Relaxed surfaces of ThFe5 (P6/mmm)

Miller indices refer to the conventional cell with roughly a = 5.1 Å, c = 4.1 Å. A slab's termination, or an adsorbate's site, needn't be the most stable one. Unless it was free, the lattice is the bulk crystal's, which may come from another functional.

A (0001) slab (15 Fe and 3 Th atoms, net moment 36 μB), relaxed in r2SCAN with the first 9 atoms held:
18
Lattice="5.0968 0 0 -2.5484 4.414 0 0 0 25.7961" pbc="T T F"
Th 0 0 6.712
Fe 2.548 1.471 6.667
Fe 0 2.943 6.667
Fe 2.548 0 8.603
Fe -1.274 2.207 8.603
Fe 1.274 2.207 8.603
Th 0 0 10.63
Fe 2.548 1.471 10.63
Fe 0 2.943 10.63
Fe 2.548 0 12.666
Fe -1.274 2.207 12.666
Fe 1.274 2.207 12.666
Th 0 0 14.644
Fe 2.548 1.471 14.72
Fe 0 2.943 14.72
Fe 2.548 0 16.698
Fe -1.274 2.207 16.698
Fe 1.274 2.207 16.698

A (0001) slab with O added as an adsorbate (45 Fe, 1 O and 9 Th atoms, net moment 107.4 μB), relaxed in r2SCAN with the first 27 atoms held:
55
Lattice="0 8.8279 0 -7.6452 4.414 0 0 0 25.7961" pbc="T T F"
Th 0 0 6.712
Fe -2.548 1.471 6.667
Fe -5.097 2.943 6.667
Fe 0 2.943 6.667
Th -2.548 4.414 6.712
Fe -5.097 5.885 6.667
Fe 0 5.885 6.667
Fe -2.548 7.357 6.667
Th -5.097 8.828 6.712
Fe -3.823 2.207 8.603
Fe -1.274 2.207 8.603
Fe -5.097 4.414 8.603
Fe 0 4.414 8.603
Fe -6.371 6.621 8.603
Fe -3.823 6.621 8.603
Fe -1.274 6.621 8.603
Fe -2.548 8.828 8.603
Fe -6.371 11.035 8.603
Th 0 0 10.63
Fe -2.548 1.471 10.63
Fe -5.097 2.943 10.63
Fe 0 2.943 10.63
Th -2.548 4.414 10.63
Fe -5.097 5.885 10.63
Fe 0 5.885 10.63
Fe -2.548 7.357 10.63
Th -5.097 8.828 10.63
Fe -1.277 2.211 12.661
Fe -5.097 4.412 12.66
Fe -0.004 4.414 12.661
Fe -6.373 6.622 12.66
Fe -3.821 6.622 12.66
Fe -1.272 6.625 12.661
Fe -2.544 8.828 12.661
Fe -6.369 11.031 12.661
Fe -3.825 11.031 12.661
Fe -2.549 1.471 14.707
Fe -5.097 2.952 14.718
Th -7.64 4.417 14.658
Th -2.554 4.417 14.658
Fe -5.097 5.885 14.676
Fe 0 5.885 14.707
Fe -7.637 7.352 14.718
Fe -2.557 7.352 14.718
Th -5.097 8.822 14.658
Fe -1.282 2.218 16.681
Fe -5.097 4.381 16.734
Fe -0.014 4.415 16.681
Fe -6.399 6.637 16.734
Fe -3.795 6.637 16.734
Fe -1.266 6.632 16.681
Fe -2.535 8.829 16.681
Fe -6.365 11.022 16.681
Fe -3.829 11.022 16.681
O -5.097 5.885 17.855

A (0001) slab with O added as an adsorbate (45 Fe, 1 O and 9 Th atoms, net moment 108.6 μB), relaxed in r2SCAN with the first 27 atoms held:
55
Lattice="0 8.8279 0 -7.6452 4.414 0 0 0 25.7961" pbc="T T F"
Fe -3.823 2.207 6.599
Fe -1.274 2.207 6.599
Fe -5.097 4.414 6.599
Fe 0 4.414 6.599
Fe -6.371 6.621 6.599
Fe -3.823 6.621 6.599
Fe -1.274 6.621 6.599
Fe -2.548 8.828 6.599
Fe -6.371 11.035 6.599
Fe -2.548 1.471 8.576
Fe -5.097 2.943 8.576
Fe 0 2.943 8.576
Fe -5.097 5.885 8.576
Fe 0 5.885 8.576
Fe -2.548 7.357 8.576
Th 0 0 8.652
Th -2.548 4.414 8.652
Th -5.097 8.828 8.652
Fe -3.823 2.207 10.63
Fe -1.274 2.207 10.63
Fe -5.097 4.414 10.63
Fe 0 4.414 10.63
Fe -6.371 6.621 10.63
Fe -3.823 6.621 10.63
Fe -1.274 6.621 10.63
Fe -2.548 8.828 10.63
Fe -6.371 11.035 10.63
Th -7.64 4.414 12.644
Th -2.556 4.414 12.63
Fe -5.102 5.901 12.673
Fe -7.638 7.351 12.665
Fe -2.545 7.365 12.661
Th -5.094 8.828 12.69
Fe -7.638 10.304 12.665
Fe -2.545 10.291 12.661
Fe -5.102 11.755 12.673
Fe -3.806 2.2 14.691
Fe -1.261 2.199 14.671
Fe -5.103 4.414 14.662
Fe -0.044 4.414 14.663
Fe -6.378 6.639 14.74
Fe -3.806 6.628 14.691
Fe -1.261 6.629 14.671
Fe -2.524 8.828 14.692
Fe -6.378 11.017 14.74
Fe -2.46 1.518 16.639
Fe -5.039 3.007 16.592
Th -7.635 4.414 16.573
Th -2.602 4.414 16.569
Fe -5.039 5.821 16.592
Fe -2.46 7.31 16.639
Fe -0.127 2.982 16.678
Fe -0.127 5.846 16.678
Th -5.05 8.828 16.719
O -6.98 8.828 17.734

A (0001) slab (45 Fe and 9 Th atoms, net moment 107.5 μB), relaxed in r2SCAN with the first 27 atoms held:
54
Lattice="0 8.8279 0 -7.6452 4.414 0 0 0 25.7961" pbc="T T F"
Fe -3.823 2.207 6.599
Fe -1.274 2.207 6.599
Fe -5.097 4.414 6.599
Fe 0 4.414 6.599
Fe -6.371 6.621 6.599
Fe -3.823 6.621 6.599
Fe -1.274 6.621 6.599
Fe -2.548 8.828 6.599
Fe -6.371 11.035 6.599
Fe -2.548 1.471 8.576
Fe -5.097 2.943 8.576
Fe 0 2.943 8.576
Fe -5.097 5.885 8.576
Fe 0 5.885 8.576
Fe -2.548 7.357 8.576
Th 0 0 8.652
Th -2.548 4.414 8.652
Th -5.097 8.828 8.652
Fe -3.823 2.207 10.63
Fe -1.274 2.207 10.63
Fe -5.097 4.414 10.63
Fe 0 4.414 10.63
Fe -6.371 6.621 10.63
Fe -3.823 6.621 10.63
Fe -1.274 6.621 10.63
Fe -2.548 8.828 10.63
Fe -6.371 11.035 10.63
Th 0 0 12.648
Th -2.548 4.414 12.65
Th -5.096 8.828 12.647
Fe -2.548 1.472 12.664
Fe -5.097 5.887 12.664
Fe -7.644 7.356 12.664
Fe -2.548 7.356 12.664
Fe -7.644 10.3 12.664
Fe -5.097 11.769 12.664
Fe -3.822 2.206 14.686
Fe -1.272 2.207 14.686
Fe -5.096 4.414 14.686
Fe -6.369 6.622 14.686
Fe -3.822 6.622 14.686
Fe -1.272 6.621 14.686
Fe -7.643 8.828 14.687
Fe -2.548 8.828 14.686
Fe -6.369 11.034 14.686
Th 0 0 16.573
Fe -2.544 1.475 16.616
Fe -5.093 2.946 16.616
Fe 0 2.941 16.617
Th -2.544 4.414 16.574
Fe -5.093 5.882 16.616
Fe 0 5.887 16.617
Fe -2.544 7.353 16.616
Th -5.093 8.828 16.57
